Relaxed crystal structures

MnVReO7 (R3), relaxed in r2SCAN+U:
{"group": "R3", "cell": {"a": 5.508, "c": 21.606}, "sites": [["Mn", "3a", 0, 0, 0], ["V", "3a", 0, 0, 0.3994], ["Re", "3a", 0, 0, 0.5704], ["O", "3a", 0, 0, 0.4888], ["O", "9b", 0.2878, 0.3595, 0.0421], ["O", "9b", 0.7384, 0.6574, 0.9297]]}

LiMnVO4 (Imma), relaxed in r2SCAN+U:
{"group": "Imma", "cell": {"a": 5.919, "b": 6.039, "c": 8.253}, "sites": [["Mn", "4a", 0, 0, 0], ["Li", "4d", 0.25, 0.25, 0.75], ["V", "4e", 0, 0.25, 0.3783], ["O", "8h", 0, 0.0186, 0.2586], ["O", "8i", 0.2572, 0.25, 0.0002]]}

MnVAsO6 (P312), relaxed in r2SCAN+U:
{"group": "P312", "cell": {"a": 4.869, "c": 4.598}, "sites": [["Mn", "1a", 0, 0, 0], ["V", "1d", "1/3", "2/3", 0.5], ["As", "1f", "2/3", "1/3", 0.5], ["O", "6l", 0.3709, 0.0071, 0.279]]}

NaMnVO4 (Cmcm), relaxed in r2SCAN+U:
{"group": "Cmcm", "cell": {"a": 5.7, "b": 8.893, "c": 6.877}, "sites": [["Mn", "4a", 0, 0, 0], ["V", "4c", 0, 0.3456, 0.25], ["Na", "4c", 0, 0.6837, 0.25], ["O", "8f", 0, 0.2311, 0.0545], ["O", "8g", 0.2488, 0.4601, 0.25]]}

KMnVO4 (Cmcm), relaxed in r2SCAN+U:
{"group": "Cmcm", "cell": {"a": 5.715, "b": 9.298, "c": 7.294}, "sites": [["Mn", "4a", 0, 0, 0], ["V", "4c", 0, 0.3279, 0.25], ["K", "4c", 0, 0.6778, 0.25], ["O", "8f", 0, 0.2133, 0.0692], ["O", "8g", 0.2476, 0.437, 0.25]]}
